Relaxed structures from a DFT study of the reaction BH3(g) → BH2* + H* (dissociative adsorption; BH2 goes to the Ge rest atom and H to the Ge adatom) at an adatom and the nearest rest atom (bare Ge and bare Ge) on clean Ge(111)-2×2 with adatoms

They can include metastable forms and reference structures, such as a clean host or a free molecule. Learned potentials proposed many of the starting structures, and made any amorphous part.

A slab (BGe99H15), relaxed in r2SCAN+rVV10 with the first 36 atoms held:
115
Lattice="13.8573 0 0 6.9286 12.0007 0 0 0 27.5" pbc="T T F"
H 0 0 6
H 6.929 0 6
H 3.464 2 6
H 10.393 2 6
H 6.929 4 6
H 13.857 4 6
H 3.464 6 6
H 10.393 6 6
H 6.929 8.001 6
H 13.857 8.001 6
H 10.393 10.001 6
H 17.322 10.001 6
Ge 0 0 7.54
Ge 6.929 0 7.54
Ge 3.464 2 7.54
Ge 10.393 2 7.54
Ge 6.929 4 7.54
Ge 13.857 4 7.54
Ge 3.464 6 7.54
Ge 10.393 6 7.54
Ge 6.929 8.001 7.54
Ge 13.857 8.001 7.54
Ge 10.393 10.001 7.54
Ge 17.322 10.001 7.54
Ge 2.309 0 8.357
Ge 9.238 0 8.357
Ge 5.774 2 8.357
Ge 12.703 2 8.357
Ge 2.309 4 8.357
Ge 9.238 4 8.357
Ge 5.774 6 8.357
Ge 12.703 6 8.357
Ge 9.238 8.001 8.357
Ge 16.167 8.001 8.357
Ge 5.774 10.001 8.357
Ge 12.703 10.001 8.357
Ge 2.304 0.008 10.807
Ge 5.774 2 10.76
Ge 12.709 2.001 10.807
Ge 9.234 4.01 10.807
Ge 16.161 3.994 10.807
Ge 5.783 6.002 10.807
Ge 12.702 6.001 10.761
Ge 9.235 7.996 10.807
Ge 16.163 8.007 10.807
Ge 5.774 10.001 10.761
Ge 12.711 10 10.807
Ge 16.163 11.993 10.807
Ge 4.63 0.019 11.593
Ge 8.062 2 11.593
Ge 4.63 3.981 11.592
Ge 11.559 4.02 11.599
Ge 14.989 6 11.599
Ge 4.631 8.02 11.599
Ge 11.56 7.98 11.599
Ge 8.06 10.001 11.598
Ge 18.488 11.98 11.598
Ge 15.009 2 11.665
Ge 8.085 6.003 11.665
Ge 15.014 9.998 11.665
Ge 4.658 0.07 14.043
Ge 8.001 2.002 14.042
Ge 4.66 3.93 14.041
Ge 15.003 2.002 14.137
Ge 11.589 4.074 14.051
Ge 8.087 6.009 14.137
Ge 14.926 6.002 14.051
Ge 11.591 7.926 14.051
Ge 18.517 8.075 14.051
Ge 7.997 10.002 14.05
Ge 15.015 9.996 14.138
Ge 18.519 11.926 14.05
Ge 10.394 1.997 14.483
Ge 3.464 5.999 14.483
Ge 10.392 9.997 14.483
Ge 0.004 0.008 15.007
Ge 3.45 2 14.98
Ge 6.936 4.014 14.979
Ge 13.861 3.995 15.008
Ge 10.385 6 15.007
Ge 6.931 7.995 15.006
Ge 13.861 8.008 15.008
Ge 17.313 10.001 15.007
Ge 13.863 11.989 14.981
Ge 10.402 2.021 16.873
Ge 17.306 6.032 16.873
Ge 10.382 10.008 16.873
Ge 6.875 0.097 17.471
Ge 3.568 2.011 17.469
Ge 6.87 3.917 17.468
Ge 13.767 4.152 17.512
Ge 10.562 6.015 17.511
Ge 13.77 7.859 17.511
Ge 6.846 8.156 17.511
Ge 17.491 10.008 17.511
Ge 20.691 11.863 17.51
Ge 9.304 0.1 18.035
Ge 12.595 2.006 18.044
Ge 9.299 3.921 18.04
Ge 16.212 4.111 18.035
Ge 5.659 6.018 18.035
Ge 16.214 7.922 18.049
Ge 9.29 8.1 18.041
Ge 12.588 9.996 18.038
Ge 9.279 11.91 18.04
Ge 5.773 2.006 18.531
Ge 12.702 6.005 18.768
Ge 19.63 10.005 18.768
Ge 10.373 2.005 19.475
Ge 3.473 5.99 19.475
Ge 10.397 10.02 19.474
B 5.768 2.032 20.612
H 5.176 1.016 20.902
H 6.947 2.038 20.891
H 5.178 3.06 20.866

A slab (BGe99H15), relaxed in r2SCAN+rVV10 with the first 36 atoms held:
115
Lattice="13.8573 0 0 6.9286 12.0007 0 0 0 27.5" pbc="T T F"
H 0 0 6
H 6.929 0 6
H 3.464 2 6
H 10.393 2 6
H 6.929 4 6
H 13.857 4 6
H 3.464 6 6
H 10.393 6 6
H 6.929 8.001 6
H 13.857 8.001 6
H 10.393 10.001 6
H 17.322 10.001 6
Ge 0 0 7.54
Ge 6.929 0 7.54
Ge 3.464 2 7.54
Ge 10.393 2 7.54
Ge 6.929 4 7.54
Ge 13.857 4 7.54
Ge 3.464 6 7.54
Ge 10.393 6 7.54
Ge 6.929 8.001 7.54
Ge 13.857 8.001 7.54
Ge 10.393 10.001 7.54
Ge 17.322 10.001 7.54
Ge 2.309 0 8.357
Ge 9.238 0 8.357
Ge 5.774 2 8.357
Ge 12.703 2 8.357
Ge 2.309 4 8.357
Ge 9.238 4 8.357
Ge 5.774 6 8.357
Ge 12.703 6 8.357
Ge 9.238 8.001 8.357
Ge 16.167 8.001 8.357
Ge 5.774 10.001 8.357
Ge 12.703 10.001 8.357
Ge 2.303 0.008 10.807
Ge 5.773 2 10.759
Ge 12.709 2.001 10.808
Ge 9.234 4.009 10.807
Ge 16.161 3.993 10.807
Ge 5.783 6.002 10.807
Ge 12.702 6 10.762
Ge 9.235 7.996 10.806
Ge 16.164 8.006 10.806
Ge 5.773 10.001 10.761
Ge 12.711 10 10.808
Ge 16.163 11.993 10.807
Ge 4.63 0.019 11.593
Ge 8.061 2 11.591
Ge 4.63 3.981 11.592
Ge 11.559 4.019 11.6
Ge 14.989 6 11.598
Ge 4.631 8.02 11.6
Ge 11.56 7.98 11.599
Ge 8.06 10 11.598
Ge 18.488 11.98 11.6
Ge 15.01 2 11.666
Ge 8.085 6.003 11.663
Ge 15.014 9.997 11.664
Ge 4.658 0.071 14.043
Ge 8.001 2.002 14.04
Ge 4.659 3.931 14.042
Ge 15.004 2.002 14.139
Ge 11.589 4.074 14.053
Ge 8.087 6.011 14.135
Ge 14.925 6.001 14.05
Ge 11.59 7.926 14.051
Ge 18.518 8.076 14.052
Ge 7.996 10.003 14.05
Ge 15.016 9.994 14.135
Ge 18.518 11.928 14.052
Ge 10.392 1.998 14.485
Ge 3.463 6 14.483
Ge 10.392 9.997 14.483
Ge 0.004 0.008 15.008
Ge 3.451 2 14.984
Ge 6.936 4.015 14.975
Ge 13.861 3.994 15.008
Ge 10.385 6 15.008
Ge 6.932 7.995 15.007
Ge 13.861 8.007 15.008
Ge 17.313 10.001 15.008
Ge 13.864 11.987 14.975
Ge 10.401 2.017 16.877
Ge 17.31 6.027 16.874
Ge 10.382 10.008 16.874
Ge 6.875 0.095 17.463
Ge 3.565 2.01 17.477
Ge 6.871 3.918 17.461
Ge 13.768 4.151 17.511
Ge 10.56 6.014 17.512
Ge 13.77 7.855 17.512
Ge 6.846 8.158 17.512
Ge 17.489 10.007 17.512
Ge 20.692 11.862 17.511
Ge 9.3 0.1 18.037
Ge 12.595 2.005 18.049
Ge 9.296 3.919 18.042
Ge 16.212 4.112 18.04
Ge 5.662 6.018 18.033
Ge 16.215 7.919 18.048
Ge 9.291 8.101 18.042
Ge 12.591 9.994 18.034
Ge 9.279 11.907 18.045
Ge 5.777 2.004 18.523
Ge 12.7 6.002 18.768
Ge 19.629 10.006 18.768
Ge 10.368 2.005 19.481
Ge 3.476 5.992 19.475
Ge 10.403 10.018 19.475
B 5.946 2.009 20.596
H 7.154 2.002 20.734
H 5.388 0.99 20.936
H 5.405 3.039 20.931
